Relaxed structures from a DFT study of SiMe3Cl adsorbed on GaN(0001), with OH on three in four of the top Ga atoms and H2O on the rest

They can include metastable forms and reference structures, such as a clean host or a free molecule. Learned potentials proposed many of the starting structures, and made any amorphous part.

A slab (C3ClGa48H33N48O12Si), relaxed in r2SCAN+rVV10 with the first 57 atoms held:
146
Lattice="11.0056 0 0 -5.5028 9.5311 0 0 0 33" pbc="T T F"
H 1.828 0.011 5
H -0.904 1.588 5.001
H 1.827 3.166 5.001
H 7.331 3.188 5
H 4.599 4.765 5.001
H 7.33 6.343 5
H 1.828 6.365 5.001
H -0.904 7.942 5.001
H 1.827 9.52 5.001
N 7.339 0.003 6.021
N 4.586 1.588 5.954
N 10.085 1.588 6.021
N 1.836 3.18 6.021
N 7.339 3.174 6.02
N -0.917 4.766 5.954
N 4.582 4.765 6.021
N -3.667 6.357 6.02
N 1.836 6.351 6.021
N -0.921 7.942 6.021
N 4.586 7.942 5.954
N -3.667 9.528 6.02
Ga 3.708 0.068 6.604
Ga 0.917 1.588 6.64
Ga 6.341 1.589 6.604
Ga 3.708 3.109 6.604
Ga -1.795 3.245 6.604
Ga 0.839 4.766 6.604
Ga 6.42 4.765 6.64
Ga -1.795 6.286 6.604
Ga 3.708 6.422 6.604
Ga 0.917 7.942 6.64
Ga 6.342 7.943 6.604
Ga 3.708 9.463 6.603
N 3.668 0 8.56
N 9.171 0 8.56
N 0.917 1.589 8.56
N 6.42 1.589 8.56
N -1.834 3.177 8.56
N 3.668 3.177 8.56
N 0.917 4.766 8.56
N 6.42 4.766 8.56
N -1.834 6.354 8.56
N 3.668 6.354 8.56
N -4.586 7.943 8.56
N 0.917 7.943 8.56
Ga 1.834 0 9.198
Ga 7.337 0 9.198
Ga -0.917 1.589 9.198
Ga 4.586 1.589 9.198
Ga 1.834 3.177 9.198
Ga 7.337 3.177 9.198
Ga -0.917 4.766 9.198
Ga 4.586 4.766 9.198
Ga -3.668 6.354 9.198
Ga 1.834 6.354 9.198
Ga -0.917 7.943 9.198
Ga 4.586 7.943 9.198
N -0.914 1.603 11.133
N 1.836 3.173 11.143
N 7.337 3.164 11.145
N -0.917 4.774 11.142
N 4.585 4.77 11.14
N 7.34 6.342 11.133
N 1.828 6.357 11.141
N -0.913 7.94 11.145
N 4.585 7.956 11.136
N -3.667 9.524 11.13
N 1.824 9.528 11.15
N 4.589 1.59 11.152
Ga 9.168 0.022 11.773
Ga 0.918 1.575 11.776
Ga 6.418 1.582 11.823
Ga -1.831 3.192 11.797
Ga 3.672 3.178 11.783
Ga 0.912 4.765 11.787
Ga 6.426 4.755 11.78
Ga -1.837 6.356 11.807
Ga 3.664 6.369 11.764
Ga -4.579 7.931 11.768
Ga 0.913 7.939 11.816
Ga -1.836 9.527 11.79
N 9.179 0.042 13.709
N 0.93 1.565 13.706
N -1.83 3.204 13.736
N 3.674 3.197 13.749
N 6.417 4.738 13.71
N 0.92 4.755 13.733
N 3.674 6.388 13.709
N 6.423 7.919 13.702
N -1.845 9.528 13.723
N 6.411 1.568 13.796
N -1.853 6.356 13.752
N 0.916 7.924 13.768
Ga 1.827 3.163 14.293
Ga 4.597 4.792 14.283
Ga 4.597 7.981 14.265
Ga -0.901 1.626 14.366
Ga 4.56 1.577 14.393
Ga 7.347 3.167 14.395
Ga -0.915 4.78 14.418
Ga 1.847 6.337 14.387
Ga 7.317 6.335 14.386
Ga -0.937 7.945 14.4
Ga -3.671 9.508 14.371
Ga 1.856 9.507 14.404
O 4.215 1.642 16.21
O -0.572 1.793 16.168
O 1.893 2.842 16.205
O 7.577 3.34 16.205
O -0.652 5.112 16.203
O 4.581 5.071 16.2
O 2.178 6.122 16.189
O 6.964 6.221 16.202
O -1.017 8.169 16.219
O 4.659 8.232 16.189
O -3.951 9.359 16.195
O 2.244 9.388 16.203
H 1.049 2.345 16.419
H 2.725 2.277 16.384
H 3.708 5.535 16.417
H 5.394 5.641 16.397
H 5.519 8.737 16.388
H 3.837 8.759 16.423
H 7.368 5.394 16.519
H 4.274 0.745 16.576
H 1.409 5.699 16.602
H -0.956 7.297 16.638
H -3.312 8.728 16.559
H 9.669 2.13 16.658
H 6.963 2.815 16.731
H 1.568 8.893 16.683
H -1.143 4.538 16.805
H 1.475 4.155 18.226
H 0.7 1.108 18.362
Cl -1.715 3.333 19.002
C 1.311 4.262 19.298
C 0.653 1.243 19.444
H 0.928 5.265 19.495
H -0.05 0.507 19.84
H 2.281 4.166 19.794
H 1.641 1.018 19.856
Si 0.138 2.963 19.917
C -0.148 3.113 21.748
H -0.499 4.112 22.012
H -0.892 2.391 22.091
H 0.781 2.925 22.293

A slab (C3ClGa48H33N48O12Si), relaxed in r2SCAN+rVV10 with the first 57 atoms held:
146
Lattice="11.0056 0 0 -5.5028 9.5311 0 0 0 33" pbc="T T F"
H 1.828 0.011 5
H -0.904 1.588 5.001
H 1.827 3.166 5.001
H 7.331 3.188 5
H 4.599 4.765 5.001
H 7.33 6.343 5
H 1.828 6.365 5.001
H -0.904 7.942 5.001
H 1.827 9.52 5.001
N 7.339 0.003 6.021
N 4.586 1.588 5.954
N 10.085 1.588 6.021
N 1.836 3.18 6.021
N 7.339 3.174 6.02
N -0.917 4.766 5.954
N 4.582 4.765 6.021
N -3.667 6.357 6.02
N 1.836 6.351 6.021
N -0.921 7.942 6.021
N 4.586 7.942 5.954
N -3.667 9.528 6.02
Ga 3.708 0.068 6.604
Ga 0.917 1.588 6.64
Ga 6.341 1.589 6.604
Ga 3.708 3.109 6.604
Ga -1.795 3.245 6.604
Ga 0.839 4.766 6.604
Ga 6.42 4.765 6.64
Ga -1.795 6.286 6.604
Ga 3.708 6.422 6.604
Ga 0.917 7.942 6.64
Ga 6.342 7.943 6.604
Ga 3.708 9.463 6.603
N 3.668 0 8.56
N 9.171 0 8.56
N 0.917 1.589 8.56
N 6.42 1.589 8.56
N -1.834 3.177 8.56
N 3.668 3.177 8.56
N 0.917 4.766 8.56
N 6.42 4.766 8.56
N -1.834 6.354 8.56
N 3.668 6.354 8.56
N -4.586 7.943 8.56
N 0.917 7.943 8.56
Ga 1.834 0 9.198
Ga 7.337 0 9.198
Ga -0.917 1.589 9.198
Ga 4.586 1.589 9.198
Ga 1.834 3.177 9.198
Ga 7.337 3.177 9.198
Ga -0.917 4.766 9.198
Ga 4.586 4.766 9.198
Ga -3.668 6.354 9.198
Ga 1.834 6.354 9.198
Ga -0.917 7.943 9.198
Ga 4.586 7.943 9.198
N -0.913 1.602 11.132
N 1.835 3.173 11.142
N 7.337 3.163 11.145
N -0.918 4.774 11.142
N 4.587 4.77 11.142
N 7.339 6.34 11.133
N 1.828 6.357 11.142
N -0.912 7.941 11.145
N 4.586 7.955 11.135
N -3.667 9.525 11.13
N 4.59 1.592 11.154
N 1.823 9.528 11.152
Ga 9.169 0.021 11.771
Ga 0.919 1.575 11.778
Ga 6.419 1.584 11.827
Ga -1.832 3.19 11.795
Ga 3.67 3.179 11.783
Ga 0.912 4.765 11.787
Ga 6.428 4.752 11.783
Ga -1.838 6.357 11.804
Ga 3.664 6.369 11.764
Ga -4.578 7.931 11.768
Ga 0.914 7.939 11.82
Ga -1.835 9.528 11.788
N 9.181 0.038 13.704
N 0.932 1.566 13.709
N -1.83 3.2 13.73
N 3.667 3.201 13.748
N 6.421 4.733 13.716
N 0.919 4.757 13.733
N -1.853 6.359 13.747
N 3.675 6.389 13.708
N 6.426 7.919 13.7
N -1.843 9.529 13.718
N 6.412 1.573 13.803
N 0.916 7.924 13.775
Ga 1.822 3.166 14.301
Ga 4.597 4.792 14.28
Ga 4.6 7.98 14.266
Ga -0.9 1.621 14.363
Ga 4.556 1.582 14.385
Ga 7.356 3.166 14.411
Ga -0.917 4.781 14.403
Ga 1.848 6.337 14.391
Ga 7.318 6.337 14.385
Ga -0.938 7.947 14.4
Ga -3.667 9.508 14.371
Ga 1.859 9.508 14.404
O 4.195 1.657 16.194
O -0.602 1.79 16.17
O 1.855 2.859 16.222
O 7.633 3.347 16.224
O -0.69 5.066 16.202
O 4.585 5.077 16.193
O 2.188 6.082 16.187
O 6.968 6.213 16.201
O -1.046 8.187 16.216
O 4.676 8.226 16.187
O -3.94 9.354 16.195
O 2.304 9.41 16.187
H 2.667 2.278 16.396
H 1.002 2.379 16.442
H 3.703 5.535 16.406
H 5.396 5.65 16.391
H 5.538 8.729 16.385
H 3.856 8.755 16.424
H 7.361 5.376 16.504
H 4.319 0.774 16.577
H 9.598 2.091 16.612
H 1.444 5.625 16.607
H -3.288 8.73 16.551
H -1.289 4.521 16.723
H -0.94 7.33 16.655
H 7.029 2.835 16.779
H 1.595 9.104 16.764
H 4.049 3.519 18.15
H 2.966 0.627 18.342
Cl 6.381 1.274 18.813
C 4.147 3.501 19.236
C 3.307 0.538 19.374
H 4.905 4.233 19.521
H -1.827 9.052 19.524
H 3.194 3.809 19.674
Si 4.604 1.797 19.805
H 2.435 0.678 20.02
C 5.001 1.747 21.621
H 5.307 0.746 21.932
H 5.809 2.439 21.866
H 4.124 2.03 22.208

A slab (C3ClGa48H33N48O12Si), relaxed in r2SCAN+rVV10 with the first 57 atoms held:
146
Lattice="11.0056 0 0 -5.5028 9.5311 0 0 0 33" pbc="T T F"
H 1.828 0.011 5
H -0.904 1.588 5.001
H 1.827 3.166 5.001
H 7.331 3.188 5
H 4.599 4.765 5.001
H 7.33 6.343 5
H 1.828 6.365 5.001
H -0.904 7.942 5.001
H 1.827 9.52 5.001
N 7.339 0.003 6.021
N 4.586 1.588 5.954
N 10.085 1.588 6.021
N 1.836 3.18 6.021
N 7.339 3.174 6.02
N -0.917 4.766 5.954
N 4.582 4.765 6.021
N -3.667 6.357 6.02
N 1.836 6.351 6.021
N -0.921 7.942 6.021
N 4.586 7.942 5.954
N -3.667 9.528 6.02
Ga 3.708 0.068 6.604
Ga 0.917 1.588 6.64
Ga 6.341 1.589 6.604
Ga 3.708 3.109 6.604
Ga -1.795 3.245 6.604
Ga 0.839 4.766 6.604
Ga 6.42 4.765 6.64
Ga -1.795 6.286 6.604
Ga 3.708 6.422 6.604
Ga 0.917 7.942 6.64
Ga 6.342 7.943 6.604
Ga 3.708 9.463 6.603
N 3.668 0 8.56
N 9.171 0 8.56
N 0.917 1.589 8.56
N 6.42 1.589 8.56
N -1.834 3.177 8.56
N 3.668 3.177 8.56
N 0.917 4.766 8.56
N 6.42 4.766 8.56
N -1.834 6.354 8.56
N 3.668 6.354 8.56
N -4.586 7.943 8.56
N 0.917 7.943 8.56
Ga 1.834 0 9.198
Ga 7.337 0 9.198
Ga -0.917 1.589 9.198
Ga 4.586 1.589 9.198
Ga 1.834 3.177 9.198
Ga 7.337 3.177 9.198
Ga -0.917 4.766 9.198
Ga 4.586 4.766 9.198
Ga -3.668 6.354 9.198
Ga 1.834 6.354 9.198
Ga -0.917 7.943 9.198
Ga 4.586 7.943 9.198
N -0.914 1.602 11.132
N 1.836 3.174 11.146
N 7.335 3.162 11.142
N -0.916 4.775 11.142
N 4.588 4.77 11.142
N 7.339 6.342 11.132
N 1.828 6.354 11.143
N -0.91 7.944 11.143
N 4.583 7.956 11.137
N -3.668 9.524 11.131
N 4.588 1.591 11.151
N 1.826 9.525 11.15
Ga 9.168 0.023 11.776
Ga 0.917 1.575 11.776
Ga 6.417 1.579 11.821
Ga -1.834 3.191 11.791
Ga 3.674 3.179 11.783
Ga 0.912 4.765 11.794
Ga 6.431 4.752 11.783
Ga -1.836 6.361 11.797
Ga 3.664 6.368 11.767
Ga 0.916 7.936 11.82
Ga 6.425 7.931 11.768
Ga -1.836 9.528 11.79
N 9.181 0.046 13.713
N 0.928 1.567 13.708
N -1.835 3.205 13.722
N 6.429 4.735 13.717
N 0.917 4.752 13.748
N -1.849 6.369 13.734
N 3.674 6.385 13.711
N 6.421 7.917 13.702
N -1.848 9.53 13.723
N 6.407 1.562 13.789
N 3.677 3.2 13.752
N 0.921 7.918 13.774
Ga 1.829 3.161 14.29
Ga 4.607 4.795 14.282
Ga 4.594 7.98 14.267
Ga -0.901 1.634 14.367
Ga 4.561 1.576 14.389
Ga 7.353 3.156 14.407
Ga -0.934 4.787 14.399
Ga 1.848 6.331 14.407
Ga 7.331 6.337 14.374
Ga -0.933 7.949 14.399
Ga -3.675 9.507 14.368
Ga 1.856 9.507 14.406
O 4.217 1.639 16.211
O -0.63 1.897 16.169
O 1.908 2.853 16.207
O 7.58 3.169 16.22
O 4.68 5.076 16.193
O -0.9 5.199 16.182
O 2.272 6.127 16.191
O 7.011 6.263 16.201
O -1.008 8.182 16.216
O 4.648 8.241 16.19
O -3.97 9.391 16.193
O 2.236 9.358 16.206
H 2.733 2.274 16.374
H 3.834 5.567 16.431
H 5.533 5.607 16.379
H 3.806 8.744 16.419
H 5.491 8.768 16.389
H 1.069 2.378 16.459
H 4.265 0.737 16.568
H 9.543 2.187 16.576
H 7.61 5.604 16.586
H -0.97 7.311 16.64
H -3.367 8.726 16.56
H 6.88 2.694 16.682
H 1.566 5.731 16.719
H 1.561 8.85 16.673
H -0.761 4.445 16.764
H 3.86 3.397 18.172
H 1.574 1.201 18.424
Cl 0.675 4.46 18.967
C 3.748 3.61 19.236
H 3.965 4.668 19.397
C 1.561 1.429 19.491
H 4.506 3.03 19.771
H 0.555 1.226 19.863
Si 2.064 3.174 19.879
H 2.246 0.732 19.985
C 1.933 3.511 21.704
H 2.176 4.55 21.931
H 0.924 3.311 22.071
H 2.626 2.873 22.259

A slab (C3ClGa48H33N48O12Si), relaxed in r2SCAN+rVV10 with the first 57 atoms held:
146
Lattice="11.0056 0 0 -5.5028 9.5311 0 0 0 33" pbc="T T F"
H 1.828 0.011 5
H -0.904 1.588 5.001
H 1.827 3.166 5.001
H 7.331 3.188 5
H 4.599 4.765 5.001
H 7.33 6.343 5
H 1.828 6.365 5.001
H -0.904 7.942 5.001
H 1.827 9.52 5.001
N 7.339 0.003 6.021
N 4.586 1.588 5.954
N 10.085 1.588 6.021
N 1.836 3.18 6.021
N 7.339 3.174 6.02
N -0.917 4.766 5.954
N 4.582 4.765 6.021
N -3.667 6.357 6.02
N 1.836 6.351 6.021
N -0.921 7.942 6.021
N 4.586 7.942 5.954
N -3.667 9.528 6.02
Ga 3.708 0.068 6.604
Ga 0.917 1.588 6.64
Ga 6.341 1.589 6.604
Ga 3.708 3.109 6.604
Ga -1.795 3.245 6.604
Ga 0.839 4.766 6.604
Ga 6.42 4.765 6.64
Ga -1.795 6.286 6.604
Ga 3.708 6.422 6.604
Ga 0.917 7.942 6.64
Ga 6.342 7.943 6.604
Ga 3.708 9.463 6.603
N 3.668 0 8.56
N 9.171 0 8.56
N 0.917 1.589 8.56
N 6.42 1.589 8.56
N -1.834 3.177 8.56
N 3.668 3.177 8.56
N 0.917 4.766 8.56
N 6.42 4.766 8.56
N -1.834 6.354 8.56
N 3.668 6.354 8.56
N -4.586 7.943 8.56
N 0.917 7.943 8.56
Ga 1.834 0 9.198
Ga 7.337 0 9.198
Ga -0.917 1.589 9.198
Ga 4.586 1.589 9.198
Ga 1.834 3.177 9.198
Ga 7.337 3.177 9.198
Ga -0.917 4.766 9.198
Ga 4.586 4.766 9.198
Ga -3.668 6.354 9.198
Ga 1.834 6.354 9.198
Ga -0.917 7.943 9.198
Ga 4.586 7.943 9.198
N -0.914 1.603 11.133
N 1.836 3.173 11.143
N 7.337 3.164 11.145
N -0.916 4.775 11.141
N 4.585 4.77 11.141
N 7.338 6.342 11.133
N 1.828 6.357 11.142
N -0.913 7.942 11.145
N 4.585 7.957 11.137
N -3.667 9.526 11.131
N 4.59 1.592 11.153
N 1.825 9.528 11.15
Ga 9.168 0.023 11.774
Ga 0.918 1.577 11.778
Ga 6.418 1.582 11.824
Ga -1.83 3.193 11.794
Ga 3.671 3.179 11.785
Ga 0.913 4.765 11.788
Ga 6.426 4.753 11.78
Ga -1.838 6.357 11.802
Ga 3.665 6.37 11.764
Ga -4.579 7.932 11.77
Ga 0.914 7.938 11.817
Ga -1.835 9.53 11.789
N 3.658 0.002 13.721
N 9.18 0.044 13.711
N 0.929 1.568 13.71
N -1.829 3.208 13.731
N 6.418 4.735 13.711
N 0.921 4.755 13.734
N -1.854 6.36 13.744
N 3.677 6.39 13.709
N 6.425 7.919 13.704
N 6.412 1.568 13.797
N 3.67 3.198 13.752
N 0.916 7.922 13.77
Ga 1.824 3.164 14.303
Ga 4.597 4.793 14.283
Ga 4.599 7.983 14.268
Ga -0.901 1.629 14.37
Ga 4.561 1.581 14.396
Ga 7.352 3.165 14.394
Ga -0.916 4.785 14.411
Ga 1.849 6.336 14.389
Ga 7.32 6.335 14.383
Ga -0.938 7.949 14.391
Ga -3.669 9.511 14.369
Ga 1.857 9.506 14.407
O 4.228 1.656 16.212
O -0.618 1.828 16.175
O 1.873 2.873 16.226
O 7.618 3.308 16.205
O -0.653 5.149 16.191
O 4.588 5.065 16.2
O 2.19 6.094 16.188
O 6.982 6.2 16.202
O -1.036 8.161 16.212
O 4.671 8.236 16.191
O -3.953 9.382 16.192
O 2.243 9.36 16.205
H 2.692 2.309 16.415
H 3.709 5.526 16.413
H 5.398 5.634 16.401
H 5.529 8.745 16.391
H 3.846 8.755 16.43
H 1.032 2.386 16.46
H 7.387 5.369 16.511
H 4.296 0.764 16.585
H 9.591 2.174 16.601
H 1.449 5.611 16.584
H -0.98 7.275 16.602
H -3.282 8.797 16.572
H 6.944 2.871 16.737
H 1.572 8.85 16.676
H -1.162 4.612 16.81
H -2.929 7.256 18.116
H 0.267 6.636 18.248
Cl -2.009 4.343 19.171
C -2.81 7.418 19.189
C 0.184 6.65 19.335
H -2.518 8.458 19.355
H 0.898 5.927 19.735
H -3.786 7.259 19.652
H 0.477 7.644 19.683
Si -1.544 6.257 19.895
C -1.643 6.161 21.749
H -0.924 5.443 22.146
H -2.64 5.859 22.074
H -1.426 7.137 22.19

A slab (C3ClGa48H33N48O12Si), relaxed in r2SCAN+rVV10 with the first 57 atoms held:
146
Lattice="11.0056 0 0 -5.5028 9.5311 0 0 0 33" pbc="T T F"
H 1.828 0.011 5
H -0.904 1.588 5.001
H 1.827 3.166 5.001
H 7.331 3.188 5
H 4.599 4.765 5.001
H 7.33 6.343 5
H 1.828 6.365 5.001
H -0.904 7.942 5.001
H 1.827 9.52 5.001
N 7.339 0.003 6.021
N 4.586 1.588 5.954
N 10.085 1.588 6.021
N 1.836 3.18 6.021
N 7.339 3.174 6.02
N -0.917 4.766 5.954
N 4.582 4.765 6.021
N -3.667 6.357 6.02
N 1.836 6.351 6.021
N -0.921 7.942 6.021
N 4.586 7.942 5.954
N -3.667 9.528 6.02
Ga 3.708 0.068 6.604
Ga 0.917 1.588 6.64
Ga 6.341 1.589 6.604
Ga 3.708 3.109 6.604
Ga -1.795 3.245 6.604
Ga 0.839 4.766 6.604
Ga 6.42 4.765 6.64
Ga -1.795 6.286 6.604
Ga 3.708 6.422 6.604
Ga 0.917 7.942 6.64
Ga 6.342 7.943 6.604
Ga 3.708 9.463 6.603
N 3.668 0 8.56
N 9.171 0 8.56
N 0.917 1.589 8.56
N 6.42 1.589 8.56
N -1.834 3.177 8.56
N 3.668 3.177 8.56
N 0.917 4.766 8.56
N 6.42 4.766 8.56
N -1.834 6.354 8.56
N 3.668 6.354 8.56
N -4.586 7.943 8.56
N 0.917 7.943 8.56
Ga 1.834 0 9.198
Ga 7.337 0 9.198
Ga -0.917 1.589 9.198
Ga 4.586 1.589 9.198
Ga 1.834 3.177 9.198
Ga 7.337 3.177 9.198
Ga -0.917 4.766 9.198
Ga 4.586 4.766 9.198
Ga -3.668 6.354 9.198
Ga 1.834 6.354 9.198
Ga -0.917 7.943 9.198
Ga 4.586 7.943 9.198
N -0.914 1.589 11.136
N 4.585 1.598 11.145
N 1.839 3.171 11.145
N 7.334 3.167 11.133
N -0.915 4.766 11.137
N 4.583 4.778 11.144
N -3.662 6.346 11.131
N -0.908 7.949 11.136
N -3.67 9.528 11.129
N 1.831 6.354 11.154
N 4.576 7.944 11.152
N 1.832 9.53 11.15
Ga 3.667 0.005 11.779
Ga 9.17 0.012 11.798
Ga 0.917 1.578 11.783
Ga 6.414 1.586 11.806
Ga 3.677 3.189 11.797
Ga 9.168 3.179 11.782
Ga 0.912 4.757 11.788
Ga 6.423 4.753 11.774
Ga -1.823 6.36 11.774
Ga 3.661 6.358 11.814
Ga 0.916 7.945 11.809
Ga 6.422 7.936 11.76
N 3.66 0.01 13.705
N 0.927 1.565 13.719
N 9.169 3.179 13.706
N 0.906 4.737 13.74
N 6.433 4.75 13.695
N -1.817 6.369 13.715
N 6.428 7.921 13.696
N 9.177 0.021 13.756
N 6.405 1.581 13.76
N 3.682 3.215 13.754
N 3.653 6.371 13.793
N 0.913 7.942 13.758
Ga 1.841 3.157 14.307
Ga -3.651 6.337 14.27
Ga 4.603 7.961 14.324
Ga 7.335 0.001 14.395
Ga -0.904 1.62 14.388
Ga 4.566 1.593 14.382
Ga 7.351 3.167 14.394
Ga -0.941 4.76 14.365
Ga 4.626 4.788 14.403
Ga 1.801 6.337 14.395
Ga -0.929 7.97 14.386
Ga -3.659 9.514 14.36
O 4.233 1.677 16.198
O -0.582 1.915 16.174
O 1.955 2.85 16.221
O 7.587 3.204 16.196
O 5.083 4.904 16.183
O -1.028 4.979 16.2
O 7.357 6.106 16.198
O 1.658 6.175 16.22
O 4.954 8.142 16.173
O -1.21 8.216 16.183
O -3.821 9.304 16.197
H 2.82 2.304 16.379
H 6.515 5.542 16.365
H -2.841 5.582 16.431
H 5.881 8.562 16.381
H 1.154 2.334 16.491
H 0.88 5.643 16.463
H -3.035 8.809 16.496
H 4.348 0.79 16.575
H -1.102 4.094 16.587
Cl 1.909 9.507 16.589
H 9.621 1.797 16.698
H 6.783 2.943 16.661
H -0.686 7.625 16.734
H 4.447 5.291 16.806
H 4.469 7.628 16.892
H 2.746 6.503 17.233
O 3.583 6.681 17.783
H 1.06 8.002 19.016
H 3.757 9.519 18.992
Si 3.335 7.117 19.38
H 5.259 8.677 19.384
H 1.005 6.288 19.45
C 4.196 8.749 19.631
C 1.499 7.24 19.664
H 5.167 5.687 20.222
H 3.627 4.83 20.277
C 4.104 5.798 20.446
H 1.273 7.504 20.699
H 4.122 9.086 20.668
H 4.012 6.036 21.508

A slab (C3ClGa48H33N48O12Si), relaxed in r2SCAN+rVV10 with the first 57 atoms held:
146
Lattice="11.0056 0 0 -5.5028 9.5311 0 0 0 33" pbc="T T F"
H 1.828 0.011 5
H -0.904 1.588 5.001
H 1.827 3.166 5.001
H 7.331 3.188 5
H 4.599 4.765 5.001
H 7.33 6.343 5
H 1.828 6.365 5.001
H -0.904 7.942 5.001
H 1.827 9.52 5.001
N 7.339 0.003 6.021
N 4.586 1.588 5.954
N 10.085 1.588 6.021
N 1.836 3.18 6.021
N 7.339 3.174 6.02
N -0.917 4.766 5.954
N 4.582 4.765 6.021
N -3.667 6.357 6.02
N 1.836 6.351 6.021
N -0.921 7.942 6.021
N 4.586 7.942 5.954
N -3.667 9.528 6.02
Ga 3.708 0.068 6.604
Ga 0.917 1.588 6.64
Ga 6.341 1.589 6.604
Ga 3.708 3.109 6.604
Ga -1.795 3.245 6.604
Ga 0.839 4.766 6.604
Ga 6.42 4.765 6.64
Ga -1.795 6.286 6.604
Ga 3.708 6.422 6.604
Ga 0.917 7.942 6.64
Ga 6.342 7.943 6.604
Ga 3.708 9.463 6.603
N 3.668 0 8.56
N 9.171 0 8.56
N 0.917 1.589 8.56
N 6.42 1.589 8.56
N -1.834 3.177 8.56
N 3.668 3.177 8.56
N 0.917 4.766 8.56
N 6.42 4.766 8.56
N -1.834 6.354 8.56
N 3.668 6.354 8.56
N -4.586 7.943 8.56
N 0.917 7.943 8.56
Ga 1.834 0 9.198
Ga 7.337 0 9.198
Ga -0.917 1.589 9.198
Ga 4.586 1.589 9.198
Ga 1.834 3.177 9.198
Ga 7.337 3.177 9.198
Ga -0.917 4.766 9.198
Ga 4.586 4.766 9.198
Ga -3.668 6.354 9.198
Ga 1.834 6.354 9.198
Ga -0.917 7.943 9.198
Ga 4.586 7.943 9.198
N 4.583 1.593 11.143
N 10.087 1.588 11.147
N 1.833 3.172 11.141
N 7.34 3.172 11.139
N -0.915 4.768 11.142
N 4.588 4.773 11.141
N 7.335 6.345 11.132
N 1.835 6.35 11.138
N -0.915 7.94 11.138
N 4.58 7.965 11.147
N -3.662 9.526 11.132
N 1.829 9.527 11.152
Ga 9.159 0.017 11.818
Ga 0.92 1.574 11.78
Ga 6.414 1.589 11.794
Ga -1.83 3.184 11.795
Ga 3.67 3.183 11.78
Ga 0.915 4.763 11.789
Ga 6.427 4.758 11.781
Ga -1.838 6.354 11.792
Ga 3.67 6.372 11.774
Ga -4.582 7.937 11.772
Ga 0.914 7.931 11.797
Ga -1.829 9.528 11.791
N 3.684 -0.001 13.73
N 0.933 1.565 13.711
N 6.406 1.591 13.737
N -1.829 3.188 13.737
N 3.672 3.205 13.737
N 6.425 4.743 13.719
N 0.921 4.752 13.738
N -1.851 6.349 13.729
N 3.687 6.39 13.719
N -4.58 7.932 13.7
N 0.912 7.904 13.731
N 9.144 0.033 13.805
Ga 1.835 3.164 14.304
Ga 4.602 4.788 14.3
Ga 4.606 7.975 14.325
Ga -0.891 1.622 14.401
Ga 4.581 1.596 14.39
Ga 7.345 3.163 14.369
Ga -0.923 4.778 14.398
Ga 1.852 6.337 14.38
Ga 7.33 6.348 14.376
Ga -0.931 7.927 14.381
Ga -3.647 9.514 14.366
Ga 1.774 9.513 14.39
O 4.207 1.789 16.173
O -0.509 1.928 16.174
O 1.893 2.892 16.218
O -0.821 5.052 16.208
O 4.643 5.101 16.206
O 2.229 6.182 16.178
O 7.036 6.279 16.196
O -0.948 7.967 16.219
O 4.938 8.132 16.209
O -3.808 9.32 16.199
O 1.425 9.462 16.199
H 5.889 8.532 16.332
H 1.062 2.362 16.432
H 2.74 2.365 16.418
H 3.801 5.598 16.433
H 5.484 5.624 16.409
H 0.76 8.773 16.403
H -0.987 7.052 16.545
H -3.042 8.825 16.533
Cl 7.388 3.12 16.572
H 7.634 5.635 16.599
H -0.907 4.207 16.67
H 1.489 5.785 16.657
H 4.738 1.239 16.758
H 9.93 1.443 16.799
H 4.315 8.668 16.807
H 8.06 0.044 17.119
O 8.949 0.1 17.641
H 6.582 1.397 19.117
H 9.309 2.817 19.078
Si 8.831 0.402 19.28
H -0.202 1.897 19.294
H 0.971 9.193 19.437
C 9.762 1.98 19.616
C 7.022 0.574 19.686
H 5.154 8.372 19.855
H 3.586 7.569 19.956
C 4.116 8.501 20.17
H 6.866 0.778 20.748
H -1.242 2.227 20.68
H 4.114 8.647 21.252
